Relaxed structures from a DFT study of Fe on Zr's site in ZrO2 (P21/c)

They can include metastable forms and reference structures, such as a clean host or a free molecule. Learned potentials proposed many of the starting structures, and made any amorphous part.

A periodic cell (FeO96Zr47, net moment 4 μB), relaxed in HSE06:
144
Lattice="-4.2653 -10.3944 -5.2491 4.2653 -10.3944 5.2491 -11.1837 5.1972 5.2491" pbc="T T T"
Zr -3.377 -10.244 -3.762
O -4.929 -9.066 -2.798
O -4.474 -6.53 -2.499
O -4.501 -11.714 -2.447
O -7.747 -9.477 -1.851
O -2.593 -4.303 -1.851
O -2.597 -14.696 -1.836
O -2.61 -9.512 -1.849
Zr -6.057 -10.617 -1.516
Zr -6.03 -5.406 -1.516
Zr -3.809 -13.218 -1.095
Zr -8.948 -8.012 -1.098
Zr -3.797 -8.033 -1.122
O -2.109 -17.309 -0.796
O -7.261 -12.082 -0.77
O -2.094 -12.109 -0.784
O -12.406 -6.897 -0.78
O -7.249 -6.881 -0.779
O -2.102 -6.901 -0.791
O -0.259 -19.76 -0.291
O -0.207 -14.35 -0.121
O -5.375 -14.339 -0.115
O -10.511 -9.129 -0.124
O -5.366 -9.127 -0.135
O -0.242 -9.134 -0.125
O -0.227 -3.978 -0.118
O -10.537 -3.941 -0.123
O -5.357 -3.918 -0.134
O -4.926 -11.667 0.148
O -10.067 -6.467 0.12
O -4.918 -6.457 0.127
O -3.039 -13.902 0.79
O -8.18 -8.704 0.781
O -3.037 -8.704 0.779
O -13.415 -3.51 0.761
O -8.191 -3.512 0.777
O -3.024 -3.493 0.756
Zr -1.363 -17.984 1.099
Zr -6.495 -12.776 1.108
Zr -1.34 -12.782 1.106
Zr -11.635 -7.592 1.095
Zr -6.486 -7.572 1.102
Zr -1.348 -7.569 1.096
Zr -11.679 -2.394 1.076
Zr -6.487 -2.384 1.09
Zr -1.319 -2.348 1.092
Zr -4.246 -15.376 1.53
Zr 0.894 -15.387 1.525
Zr -9.397 -10.176 1.526
Zr -4.248 -10.175 1.528
Zr 0.86 -10.157 1.495
Zr -9.406 -4.981 1.525
Zr -4.243 -4.958 1.506
Zr 0.902 -4.978 1.523
Zr -4.251 0.212 1.527
O -2.537 -16.51 1.837
O -7.699 -11.3 1.849
O -2.534 -11.295 1.841
O -12.816 -6.101 1.842
O -2.546 -6.093 1.831
O -7.698 -0.903 1.828
O -7.704 -6.114 1.855
O -2.557 -0.905 1.854
O -5.815 -14.264 2.503
O -0.656 -14.253 2.497
O -10.963 -9.065 2.506
O -5.812 -9.063 2.505
O -0.617 -9.054 2.515
O -10.98 -3.864 2.495
O -5.816 -3.864 2.485
O -0.657 -3.857 2.507
O -5.821 1.335 2.499
O -5.366 -16.924 2.738
O -10.511 -11.711 2.745
O -0.197 -11.711 2.744
O -10.526 -1.33 2.742
O -5.368 -1.332 2.739
O -5.366 -11.731 2.759
O -10.499 -6.536 2.756
O -5.367 -6.527 2.765
O -0.223 -6.531 2.751
O -8.621 -14.684 3.388
O -3.48 -14.692 3.403
O -8.627 -9.478 3.419
O -3.473 -9.483 3.404
O 1.738 -9.53 3.401
O -8.638 -4.292 3.399
O -3.476 -4.276 3.386
O -8.641 0.908 3.403
Zr -6.94 -15.826 3.721
Zr -12.078 -10.623 3.716
Zr -6.946 -10.633 3.738
Zr -1.784 -10.625 3.731
Zr -12.092 -5.424 3.714
Zr -6.939 -5.417 3.727
Zr -1.787 -5.409 3.715
Zr -12.08 -0.228 3.727
Zr -6.949 -0.204 3.715
Zr -9.89 -13.273 4.113
Zr 0.533 -13.175 4.146
Zr -9.847 -2.816 4.139
Zr -4.694 -2.815 4.138
Zr -4.698 -13.222 4.152
Zr -9.834 -8.014 4.157
Zr -4.694 -8.021 4.154
Zr 0.452 -7.996 4.169
Zr -9.882 2.415 4.194
O 2.248 -12.05 4.444
O -8.147 -1.696 4.445
O -8.161 -12.114 4.45
O -2.993 -12.092 4.46
O -8.156 -6.859 4.523
O -2.995 -6.881 4.468
O -6.275 -9.126 5.143
O -1.116 -9.132 5.12
O -6.255 -3.936 5.094
O -10.978 -11.718 5.368
O -5.827 -11.669 5.376
O -0.65 -11.658 5.364
O -10.951 -6.462 5.38
O -5.812 -6.479 5.423
O -0.642 -6.481 5.362
O -10.955 -1.287 5.374
O -5.809 -1.261 5.365
O -10.806 3.737 5.564
O -3.925 -8.711 6.021
O 1.208 -8.7 6.019
O -9.088 -3.507 6.022
O -3.926 -3.513 6.018
O -9.033 1.639 6.021
O -9.085 -8.667 6.067
Zr -2.236 -7.58 6.348
Zr -7.379 -2.365 6.331
Zr -7.368 -7.583 6.384
Zr -5.133 -10.177 6.787
Zr -5.148 -4.958 6.777
O -8.584 -11.295 7.073
O -3.463 -6.132 7.106
O -8.568 -6.034 7.137
O -8.59 -0.92 7.098
O -6.68 -3.808 7.678
O -6.691 -9.025 7.764
O -6.396 -6.422 8.111
Fe -7.955 -5.35 8.767

A periodic cell (FeO96Zr47, charge -1, net moment 5 μB), relaxed in HSE06:
144
Lattice="-4.2653 -10.3944 -5.2491 4.2653 -10.3944 5.2491 -11.1837 5.1972 5.2491" pbc="T T T"
Zr -3.382 -10.2 -3.75
O -4.94 -9.065 -2.747
O -4.491 -11.719 -2.474
O -4.472 -6.536 -2.504
O -2.604 -14.692 -1.835
O -7.758 -9.493 -1.832
O -2.607 -9.5 -1.838
O -2.6 -4.3 -1.84
Zr -6.055 -10.616 -1.516
Zr -6.034 -5.412 -1.529
Zr -3.811 -13.214 -1.098
Zr -8.955 -8.013 -1.097
Zr -3.802 -8.024 -1.106
O -2.102 -17.294 -0.79
O -7.26 -12.094 -0.779
O -2.104 -12.096 -0.786
O -12.393 -6.902 -0.791
O -7.246 -6.893 -0.788
O -2.1 -6.901 -0.791
O -0.244 -19.589 -0.143
O -5.378 -14.328 -0.123
O -0.227 -14.335 -0.123
O -10.52 -9.132 -0.123
O -5.377 -9.128 -0.12
O -0.231 -9.128 -0.127
O -10.525 -3.937 -0.124
O -5.361 -3.921 -0.129
O -0.23 -3.948 -0.123
O -4.93 -11.661 0.136
O -10.066 -6.463 0.122
O -4.917 -6.455 0.122
O -3.045 -13.893 0.789
O -8.193 -8.692 0.791
O -3.049 -8.695 0.79
O -13.358 -3.51 0.781
O -8.192 -3.499 0.787
O -3.032 -3.484 0.773
Zr -1.335 -17.999 1.087
Zr -6.504 -12.783 1.104
Zr -1.339 -12.773 1.101
Zr -11.647 -7.58 1.095
Zr -6.488 -7.572 1.099
Zr -1.339 -7.577 1.098
Zr -11.659 -2.384 1.086
Zr -6.486 -2.377 1.095
Zr -1.318 -2.346 1.085
Zr -4.24 -15.379 1.525
Zr 0.897 -15.376 1.522
Zr -9.403 -10.177 1.529
Zr -4.255 -10.175 1.531
Zr 0.911 -10.171 1.531
Zr -9.403 -4.978 1.525
Zr -4.24 -4.961 1.514
Zr 0.903 -4.97 1.519
Zr -4.25 0.22 1.528
O -2.532 -16.494 1.833
O -7.696 -11.292 1.839
O -2.548 -11.295 1.838
O -12.828 -6.093 1.838
O -7.694 -6.096 1.837
O -2.541 -6.089 1.828
O -7.696 -0.894 1.829
O -2.551 -0.895 1.85
O -5.812 -14.261 2.502
O -0.661 -14.255 2.498
O -10.968 -9.058 2.504
O -5.822 -9.058 2.505
O -0.675 -9.061 2.501
O -10.97 -3.862 2.498
O -5.817 -3.862 2.497
O -0.662 -3.856 2.502
O -5.821 1.339 2.501
O -5.358 -16.925 2.745
O -0.216 -11.724 2.746
O -10.504 -6.53 2.75
O -5.363 -6.529 2.747
O -0.216 -6.534 2.745
O -10.517 -1.331 2.745
O -5.37 -1.333 2.747
O -10.514 -11.719 2.751
O -5.369 -11.731 2.755
O -8.628 -14.691 3.409
O -3.482 -14.694 3.412
O -8.64 -9.495 3.417
O -3.492 -9.497 3.413
O 1.66 -9.495 3.407
O -8.639 -4.299 3.409
O -3.484 -4.29 3.402
O -8.648 0.909 3.407
Zr -6.937 -15.817 3.719
Zr -12.083 -10.619 3.723
Zr -6.946 -10.627 3.736
Zr -1.782 -10.613 3.724
Zr -12.087 -5.417 3.72
Zr -6.935 -5.42 3.725
Zr -1.781 -5.417 3.719
Zr -12.078 -0.22 3.725
Zr -6.951 -0.209 3.72
Zr -9.887 -13.261 4.144
Zr 0.51 -13.182 4.148
Zr 0.47 -8.031 4.143
Zr -9.843 -2.816 4.147
Zr -4.692 -13.216 4.151
Zr -9.839 -8.013 4.155
Zr -4.701 -8.018 4.154
Zr -4.697 -2.822 4.156
Zr -9.882 2.427 4.153
O -8.15 -12.105 4.458
O -2.987 -12.094 4.461
O 2.215 -12.058 4.452
O -8.138 -6.893 4.468
O -2.99 -6.894 4.455
O -8.139 -1.698 4.452
O -6.264 -9.136 5.132
O -1.116 -9.131 5.124
O -6.268 -3.938 5.12
O -10.959 -11.676 5.37
O -5.812 -11.666 5.374
O -0.652 -11.654 5.37
O -10.958 -6.464 5.372
O -5.81 -6.468 5.379
O -0.659 -6.458 5.37
O -10.954 -1.269 5.37
O -5.809 -1.265 5.374
O -10.869 3.844 5.466
O -9.089 -8.688 6.046
O -3.93 -8.695 6.031
O 1.204 -8.686 6.043
O -9.086 -3.487 6.028
O -3.939 -3.504 6.037
O -9.063 1.68 6.033
Zr -2.228 -7.57 6.344
Zr -7.385 -7.552 6.382
Zr -7.374 -2.381 6.355
Zr -5.14 -10.166 6.781
Zr -5.171 -4.986 6.802
O -8.581 -11.294 7.082
O -8.587 -6.08 7.083
O -3.435 -6.102 7.089
O -8.581 -0.902 7.089
O -6.699 -3.834 7.734
O -6.713 -9.05 7.756
O -6.273 -6.501 8.014
Fe -7.927 -5.397 8.9

A periodic cell (FeO96Zr47, charge -2, net moment 4 μB), relaxed in HSE06:
144
Lattice="-4.2653 -10.3944 -5.2491 4.2653 -10.3944 5.2491 -11.1837 5.1972 5.2491" pbc="T T T"
Zr -3.384 -10.19 -3.747
O -4.948 -9.068 -2.724
O -4.491 -11.717 -2.478
O -4.474 -6.545 -2.507
O -2.605 -14.683 -1.837
O -7.767 -9.499 -1.821
O -2.606 -9.499 -1.836
O -2.619 -4.331 -1.826
Zr -6.054 -10.615 -1.517
Zr -6.034 -5.408 -1.533
Zr -3.816 -13.209 -1.103
Zr -8.958 -8.011 -1.095
Zr -3.806 -8.025 -1.102
O -2.101 -17.282 -0.781
O -7.259 -12.098 -0.784
O -2.11 -12.089 -0.785
O -12.383 -6.907 -0.798
O -7.244 -6.899 -0.792
O -2.098 -6.914 -0.794
O -0.213 -19.507 -0.07
O -5.383 -14.317 -0.126
O -0.236 -14.324 -0.124
O -10.522 -9.132 -0.121
O -5.387 -9.129 -0.112
O -0.225 -9.128 -0.122
O -10.518 -3.937 -0.123
O -5.381 -3.929 -0.116
O -0.231 -3.948 -0.121
O -4.932 -11.657 0.134
O -10.063 -6.462 0.126
O -4.916 -6.46 0.115
O -3.051 -13.886 0.788
O -8.201 -8.683 0.8
O -3.061 -8.694 0.793
O -13.32 -3.524 0.783
O -8.2 -3.486 0.798
O -3.052 -3.501 0.811
Zr -1.324 -17.999 1.086
Zr -6.506 -12.783 1.102
Zr -1.336 -12.77 1.102
Zr -11.652 -7.576 1.095
Zr -6.489 -7.573 1.096
Zr -1.34 -7.583 1.101
Zr -11.651 -2.382 1.091
Zr -6.486 -2.376 1.097
Zr -1.337 -2.344 1.065
Zr -4.239 -15.375 1.526
Zr 0.898 -15.37 1.524
Zr -9.407 -10.174 1.534
Zr -4.259 -10.177 1.535
Zr -9.403 -4.977 1.528
Zr -4.251 -4.972 1.519
Zr 0.9 -4.964 1.519
Zr -4.251 0.227 1.527
Zr 0.939 -10.171 1.561
O -2.534 -16.479 1.835
O -7.693 -11.283 1.835
O -2.559 -11.3 1.84
O -12.826 -6.092 1.841
O -7.687 -6.082 1.824
O -2.544 -6.094 1.83
O -7.695 -0.883 1.826
O -2.555 -0.886 1.853
O -5.809 -14.255 2.503
O -0.67 -14.262 2.492
O -5.828 -9.058 2.507
O -0.732 -9.061 2.493
O -10.968 -9.047 2.505
O -10.966 -3.86 2.503
O -5.822 -3.862 2.503
O -0.667 -3.86 2.503
O -5.824 1.343 2.504
O -0.225 -11.729 2.745
O -5.363 -6.535 2.734
O -0.214 -6.532 2.741
O -10.512 -1.333 2.747
O -5.35 -16.926 2.751
O -10.512 -11.7 2.759
O -5.373 -11.73 2.756
O -10.501 -6.523 2.752
O -5.373 -1.333 2.75
O -8.621 -14.696 3.417
O -3.486 -14.695 3.423
O -8.645 -9.502 3.422
O -3.506 -9.51 3.423
O 1.588 -9.465 3.395
O -8.641 -4.305 3.417
O -3.497 -4.308 3.42
O -8.653 0.909 3.41
Zr -6.934 -15.813 3.718
Zr -12.085 -10.615 3.73
Zr -6.946 -10.623 3.737
Zr -1.778 -10.608 3.72
Zr -12.082 -5.415 3.727
Zr -6.931 -5.42 3.722
Zr -1.78 -5.415 3.718
Zr -12.08 -0.22 3.726
Zr -6.953 -0.207 3.72
Zr 0.467 -8.036 4.136
Zr -9.889 2.438 4.141
Zr -9.88 -13.256 4.153
Zr -4.69 -13.21 4.154
Zr 0.515 -13.182 4.167
Zr -9.84 -8.008 4.159
Zr -4.702 -8.015 4.154
Zr -9.841 -2.817 4.154
Zr -4.698 -2.824 4.159
O -8.123 -6.916 4.438
O -2.984 -6.908 4.445
O -8.134 -1.697 4.448
O -8.143 -12.104 4.459
O -2.986 -12.097 4.461
O 2.168 -12.131 4.487
O -6.26 -9.139 5.132
O -1.122 -9.129 5.13
O -6.27 -3.935 5.118
O -5.803 -6.456 5.34
O -10.95 -11.651 5.371
O -5.807 -11.662 5.375
O -0.661 -11.65 5.377
O -10.962 -6.468 5.369
O -0.673 -6.438 5.376
O -10.953 -1.267 5.37
O -5.806 -1.262 5.377
O -10.868 3.862 5.452
O -9.09 -8.691 6.046
O -3.937 -8.68 6.04
O -9.079 -3.475 6.03
O -3.937 -3.493 6.038
O -9.063 1.685 6.034
O 1.2 -8.674 6.058
Zr -2.226 -7.565 6.344
Zr -7.377 -7.542 6.378
Zr -7.368 -2.377 6.362
Zr -5.144 -10.16 6.785
Zr -5.171 -4.992 6.803
O -8.57 -6.085 7.026
O -8.579 -11.298 7.082
O -3.401 -6.072 7.071
O -8.579 -0.894 7.09
O -6.653 -3.8 7.724
O -6.734 -9.069 7.759
O -6.154 -6.563 7.928
Fe -7.856 -5.384 8.923

A periodic cell (FeO96Zr47, net moment 4 μB), relaxed in DD-r2SCAN (20.6% exact exchange):
144
Lattice="-4.2734 -10.3983 -5.2344 4.2734 -10.3983 5.2344 -11.1317 5.1992 5.2344" pbc="T T T"
Zr -3.387 -10.247 -3.748
O -4.937 -9.066 -2.776
O -4.464 -6.534 -2.499
O -4.491 -11.719 -2.448
O -2.617 -14.724 -1.808
O -7.751 -9.503 -1.824
O -2.628 -9.535 -1.82
O -2.611 -4.323 -1.824
Zr -6.046 -10.614 -1.509
Zr -6.018 -5.402 -1.514
Zr -3.806 -13.216 -1.091
Zr -8.93 -8.008 -1.094
Zr -3.795 -8.028 -1.115
O -2.088 -17.339 -0.813
O -7.23 -12.108 -0.783
O -2.076 -12.135 -0.801
O -12.359 -6.921 -0.797
O -7.216 -6.905 -0.795
O -2.083 -6.924 -0.807
O -0.275 -19.75 -0.265
O -0.217 -14.352 -0.114
O -5.369 -14.344 -0.108
O -10.491 -9.133 -0.117
O -5.361 -9.131 -0.124
O -0.251 -9.136 -0.117
O -0.235 -3.974 -0.111
O -10.516 -3.942 -0.115
O -5.35 -3.92 -0.127
O -4.906 -11.668 0.142
O -10.032 -6.465 0.115
O -4.896 -6.456 0.121
O -3.046 -13.881 0.81
O -8.172 -8.683 0.8
O -3.045 -8.681 0.8
O -13.391 -3.485 0.784
O -8.182 -3.49 0.794
O -3.029 -3.469 0.772
Zr -1.349 -18 1.092
Zr -6.474 -12.785 1.107
Zr -1.332 -12.789 1.104
Zr -11.599 -7.596 1.094
Zr -6.463 -7.578 1.1
Zr -1.34 -7.574 1.095
Zr -11.642 -2.397 1.076
Zr -6.464 -2.388 1.088
Zr -1.31 -2.348 1.088
Zr -4.228 -15.387 1.527
Zr 0.895 -15.395 1.521
Zr -9.368 -10.184 1.523
Zr -4.234 -10.182 1.526
Zr 0.86 -10.164 1.493
Zr -9.376 -4.986 1.522
Zr -4.227 -4.962 1.503
Zr 0.901 -4.983 1.521
Zr -4.236 0.208 1.524
O -2.506 -16.494 1.812
O -7.655 -11.28 1.827
O -2.505 -11.273 1.816
O -12.759 -6.077 1.817
O -7.661 -6.093 1.833
O -2.515 -6.069 1.807
O -7.654 -0.88 1.805
O -2.53 -0.883 1.833
O -5.798 -14.267 2.503
O -0.653 -14.254 2.498
O -10.932 -9.066 2.506
O -5.797 -9.062 2.507
O -0.616 -9.055 2.515
O -10.947 -3.862 2.495
O -5.8 -3.862 2.488
O -0.654 -3.853 2.506
O -5.803 1.339 2.499
O -5.335 -16.931 2.725
O -10.466 -11.72 2.732
O -5.334 -11.736 2.746
O -0.181 -11.716 2.731
O -10.455 -6.54 2.742
O -0.206 -6.534 2.738
O -10.48 -1.331 2.73
O -5.337 -1.333 2.728
O -5.335 -6.528 2.751
O -8.604 -14.709 3.401
O -3.474 -14.719 3.414
O 1.727 -9.55 3.408
O -8.608 -9.502 3.432
O -3.47 -9.508 3.416
O -8.618 -4.314 3.41
O -3.471 -4.297 3.398
O -8.621 0.887 3.414
Zr -6.906 -15.824 3.712
Zr -12.03 -10.62 3.708
Zr -6.912 -10.629 3.729
Zr -1.765 -10.622 3.722
Zr -12.045 -5.418 3.704
Zr -6.905 -5.411 3.719
Zr -1.767 -5.403 3.706
Zr -12.031 -0.219 3.719
Zr -6.914 -0.199 3.707
Zr -9.85 -13.268 4.107
Zr -4.671 -13.22 4.141
Zr 0.546 -13.172 4.134
Zr -9.795 -8.009 4.147
Zr -4.668 -8.016 4.145
Zr -9.806 -2.81 4.129
Zr -4.668 -2.809 4.131
Zr 0.466 -7.993 4.157
Zr -9.838 2.421 4.18
O -8.107 -12.138 4.422
O -2.952 -12.117 4.429
O 2.272 -12.063 4.411
O -2.955 -6.904 4.437
O -8.091 -1.718 4.417
O -8.103 -6.879 4.495
O -6.248 -9.129 5.136
O -1.101 -9.135 5.113
O -6.228 -3.938 5.094
O -10.919 -11.712 5.348
O -0.622 -11.658 5.345
O -0.614 -6.478 5.343
O -5.767 -1.259 5.347
O -5.783 -11.67 5.355
O -10.895 -6.459 5.359
O -5.77 -6.478 5.402
O -10.898 -1.281 5.355
O -10.755 3.755 5.533
O -3.909 -8.69 6.026
O 1.211 -8.68 6.023
O -9.058 -3.485 6.025
O -3.912 -3.491 6.026
O -9.002 1.664 6.026
O -9.057 -8.644 6.072
Zr -2.205 -7.586 6.332
Zr -7.335 -2.372 6.318
Zr -7.325 -7.59 6.368
Zr -5.096 -10.185 6.768
Zr -5.115 -4.966 6.765
O -8.515 -11.271 7.035
O -3.412 -6.109 7.069
O -8.5 -6.011 7.097
O -8.524 -0.896 7.06
O -6.651 -9.026 7.749
O -6.655 -3.817 7.678
O -6.338 -6.426 8.081
Fe -7.893 -5.343 8.746

A periodic cell (FeO96Zr47, charge -1, net moment 5 μB), relaxed in DD-r2SCAN (20.6% exact exchange):
144
Lattice="-4.2734 -10.3983 -5.2344 4.2734 -10.3983 5.2344 -11.1317 5.1992 5.2344" pbc="T T T"
Zr -3.389 -10.209 -3.738
O -4.944 -9.066 -2.732
O -4.481 -11.725 -2.473
O -4.461 -6.541 -2.502
O -2.621 -14.723 -1.808
O -7.761 -9.521 -1.805
O -2.625 -9.528 -1.811
O -2.616 -4.325 -1.814
Zr -6.043 -10.616 -1.511
Zr -6.021 -5.408 -1.523
Zr -3.807 -13.214 -1.094
Zr -8.936 -8.011 -1.093
Zr -3.798 -8.022 -1.102
O -2.083 -17.325 -0.806
O -7.227 -12.122 -0.794
O -2.084 -12.126 -0.804
O -12.344 -6.929 -0.808
O -7.212 -6.919 -0.804
O -2.08 -6.927 -0.808
O -0.253 -19.601 -0.137
O -5.372 -14.335 -0.115
O -0.235 -14.342 -0.116
O -10.498 -9.137 -0.115
O -5.37 -9.134 -0.112
O -0.239 -9.134 -0.119
O -0.237 -3.95 -0.116
O -10.504 -3.941 -0.116
O -5.353 -3.924 -0.121
O -4.908 -11.664 0.13
O -10.029 -6.464 0.116
O -4.896 -6.456 0.116
O -3.051 -13.874 0.808
O -8.185 -8.673 0.811
O -3.055 -8.674 0.809
O -13.337 -3.486 0.802
O -8.183 -3.478 0.806
O -3.035 -3.461 0.789
Zr -1.326 -18.011 1.085
Zr -6.48 -12.793 1.103
Zr -1.329 -12.783 1.099
Zr -11.608 -7.588 1.094
Zr -6.464 -7.58 1.097
Zr -1.33 -7.586 1.096
Zr -11.621 -2.39 1.085
Zr -6.462 -2.384 1.093
Zr -1.308 -2.348 1.08
Zr -4.223 -15.39 1.521
Zr 0.899 -15.387 1.519
Zr -9.372 -10.187 1.525
Zr -4.239 -10.185 1.528
Zr 0.914 -10.18 1.529
Zr -9.372 -4.986 1.522
Zr -4.223 -4.967 1.51
Zr 0.904 -4.977 1.517
Zr -4.235 0.215 1.524
O -2.501 -16.477 1.809
O -7.65 -11.273 1.815
O -2.518 -11.276 1.813
O -12.768 -6.072 1.813
O -7.649 -6.075 1.813
O -2.509 -6.067 1.803
O -7.65 -0.872 1.804
O -2.522 -0.874 1.828
O -5.794 -14.265 2.502
O -0.656 -14.257 2.499
O -10.935 -9.061 2.504
O -5.804 -9.06 2.506
O -0.671 -9.062 2.501
O -10.937 -3.862 2.498
O -5.799 -3.862 2.498
O -0.658 -3.855 2.501
O -5.803 1.341 2.501
O -5.326 -16.934 2.731
O -10.467 -11.731 2.737
O -5.336 -11.738 2.742
O -0.198 -11.729 2.733
O -10.458 -6.536 2.737
O -5.329 -6.533 2.734
O -0.197 -6.539 2.731
O -10.47 -1.334 2.731
O -5.337 -1.336 2.734
O -8.608 -14.719 3.421
O -3.476 -14.724 3.424
O -8.621 -9.524 3.429
O -3.487 -9.524 3.425
O 1.655 -9.52 3.417
O -8.619 -4.325 3.421
O -3.477 -4.314 3.412
O -8.627 0.885 3.419
Zr -6.902 -15.818 3.71
Zr -12.033 -10.619 3.714
Zr -6.911 -10.626 3.727
Zr -1.762 -10.612 3.714
Zr -12.037 -5.414 3.711
Zr -6.899 -5.418 3.716
Zr -1.759 -5.413 3.709
Zr -12.028 -0.214 3.716
Zr -6.915 -0.206 3.711
Zr -9.845 -13.261 4.135
Zr -4.664 -13.216 4.141
Zr 0.527 -13.178 4.137
Zr -9.797 -8.011 4.144
Zr -4.674 -8.016 4.144
Zr 0.484 -8.03 4.131
Zr -9.801 -2.813 4.136
Zr -4.67 -2.818 4.146
Zr -9.838 2.431 4.141
O -8.094 -12.134 4.427
O -2.945 -12.122 4.429
O 2.244 -12.076 4.418
O -8.08 -6.921 4.436
O -2.948 -6.92 4.424
O -8.081 -1.724 4.421
O -6.235 -9.141 5.126
O -1.101 -9.136 5.117
O -6.239 -3.942 5.116
O -0.623 -11.656 5.35
O -0.629 -6.459 5.349
O -10.895 -1.267 5.349
O -10.901 -11.678 5.35
O -5.768 -11.669 5.354
O -10.899 -6.465 5.352
O -5.766 -6.468 5.359
O -5.765 -1.264 5.354
O -10.811 3.852 5.441
O -3.913 -8.675 6.035
O 1.207 -8.667 6.047
O -9.056 -3.464 6.032
O -3.923 -3.484 6.042
O -9.03 1.703 6.037
O -9.058 -8.666 6.051
Zr -2.196 -7.579 6.327
Zr -7.33 -2.389 6.339
Zr -7.339 -7.56 6.366
Zr -5.101 -10.176 6.762
Zr -5.134 -4.995 6.786
O -8.512 -11.273 7.043
O -8.514 -6.055 7.043
O -3.383 -6.082 7.051
O -8.513 -0.88 7.051
O -6.671 -9.052 7.741
O -6.669 -3.844 7.728
O -6.22 -6.506 7.989
Fe -7.859 -5.384 8.87

A periodic cell (FeO96Zr47, charge -2, net moment 4 μB), relaxed in DD-r2SCAN (20.6% exact exchange):
144
Lattice="-4.2734 -10.3983 -5.2344 4.2734 -10.3983 5.2344 -11.1317 5.1992 5.2344" pbc="T T T"
Zr -3.389 -10.2 -3.738
O -4.95 -9.071 -2.711
O -4.479 -11.725 -2.48
O -4.463 -6.551 -2.507
O -2.622 -14.715 -1.811
O -7.768 -9.529 -1.796
O -2.622 -9.529 -1.81
O -2.636 -4.36 -1.799
Zr -6.04 -10.616 -1.514
Zr -6.02 -5.407 -1.529
Zr -3.809 -13.21 -1.101
Zr -8.937 -8.011 -1.092
Zr -3.8 -8.024 -1.099
O -2.08 -17.314 -0.8
O -7.222 -12.129 -0.803
O -2.087 -12.12 -0.805
O -12.332 -6.935 -0.816
O -7.208 -6.928 -0.811
O -2.076 -6.943 -0.813
O -0.22 -19.521 -0.069
O -5.373 -14.326 -0.12
O -0.241 -14.334 -0.117
O -10.499 -9.139 -0.114
O -5.378 -9.136 -0.106
O -0.231 -9.136 -0.116
O -0.236 -3.953 -0.115
O -10.495 -3.942 -0.117
O -5.373 -3.935 -0.111
O -4.908 -11.661 0.126
O -10.025 -6.463 0.119
O -4.893 -6.462 0.108
O -3.055 -13.869 0.806
O -8.19 -8.663 0.818
O -3.065 -8.674 0.812
O -13.297 -3.5 0.802
O -8.19 -3.465 0.816
O -3.058 -3.476 0.828
Zr -1.315 -18.013 1.082
Zr -6.48 -12.794 1.099
Zr -1.325 -12.781 1.099
Zr -11.611 -7.585 1.092
Zr -6.464 -7.582 1.093
Zr -1.329 -7.593 1.097
Zr -11.61 -2.389 1.088
Zr -6.46 -2.384 1.093
Zr -1.327 -2.349 1.059
Zr -4.221 -15.388 1.52
Zr 0.901 -15.383 1.52
Zr -9.375 -10.185 1.529
Zr -4.241 -10.187 1.53
Zr -9.37 -4.985 1.523
Zr -4.232 -4.98 1.514
Zr 0.903 -4.974 1.515
Zr -4.233 0.22 1.522
Zr 0.945 -10.182 1.558
O -2.501 -16.463 1.808
O -7.646 -11.264 1.808
O -2.527 -11.281 1.813
O -12.765 -6.071 1.814
O -7.64 -6.062 1.798
O -2.51 -6.072 1.802
O -7.647 -0.862 1.799
O -2.523 -0.865 1.828
O -5.789 -14.26 2.502
O -0.664 -14.266 2.491
O -10.933 -9.05 2.505
O -5.808 -9.06 2.506
O -0.724 -9.062 2.492
O -10.931 -3.861 2.502
O -5.801 -3.863 2.502
O -0.662 -3.86 2.5
O -5.804 1.344 2.503
O -5.316 -16.936 2.736
O -10.463 -11.709 2.744
O -5.338 -11.738 2.741
O -0.206 -11.737 2.73
O -10.453 -6.53 2.737
O -5.329 -6.541 2.72
O -0.194 -6.539 2.726
O -10.463 -1.338 2.732
O -5.338 -1.337 2.736
O -8.598 -14.726 3.427
O -3.479 -14.726 3.433
O -8.624 -9.531 3.433
O -3.498 -9.539 3.433
O 1.583 -9.498 3.408
O -8.62 -4.333 3.428
O -3.489 -4.335 3.429
O -8.629 0.884 3.42
Zr -6.897 -15.816 3.707
Zr -12.033 -10.615 3.719
Zr -6.909 -10.623 3.726
Zr -1.757 -10.608 3.709
Zr -12.031 -5.413 3.717
Zr -6.895 -5.419 3.713
Zr -1.757 -5.413 3.707
Zr -12.03 -0.217 3.716
Zr -6.915 -0.205 3.71
Zr -9.837 -13.257 4.14
Zr -4.661 -13.212 4.141
Zr -9.796 -8.007 4.147
Zr -4.673 -8.015 4.141
Zr 0.483 -8.038 4.124
Zr -9.797 -2.815 4.142
Zr -4.669 -2.822 4.147
Zr -9.843 2.44 4.129
Zr 0.53 -13.182 4.153
O 2.2 -12.158 4.45
O -8.084 -12.133 4.425
O -2.942 -12.127 4.427
O -8.063 -6.945 4.404
O -2.94 -6.935 4.412
O -8.074 -1.725 4.413
O -6.229 -9.145 5.124
O -1.106 -9.136 5.122
O -6.239 -3.94 5.111
O -10.89 -11.656 5.35
O -10.9 -6.469 5.349
O -5.757 -6.457 5.32
O -10.893 -1.267 5.348
O -5.76 -11.665 5.353
O -0.63 -11.654 5.354
O -0.641 -6.441 5.354
O -5.76 -1.263 5.356
O -10.812 3.869 5.424
O -3.918 -8.662 6.042
O -9.048 -3.452 6.034
O -3.918 -3.473 6.042
O -9.029 1.707 6.038
O -9.057 -8.67 6.052
O 1.203 -8.655 6.062
Zr -2.193 -7.574 6.326
Zr -7.32 -2.386 6.344
Zr -7.328 -7.552 6.36
Zr -5.103 -10.172 6.765
Zr -5.132 -5 6.785
O -8.508 -11.278 7.041
O -8.492 -6.059 6.986
O -3.349 -6.053 7.031
O -8.509 -0.872 7.049
O -6.689 -9.072 7.743
O -6.614 -3.804 7.71
O -6.101 -6.571 7.904
Fe -7.788 -5.382 8.898
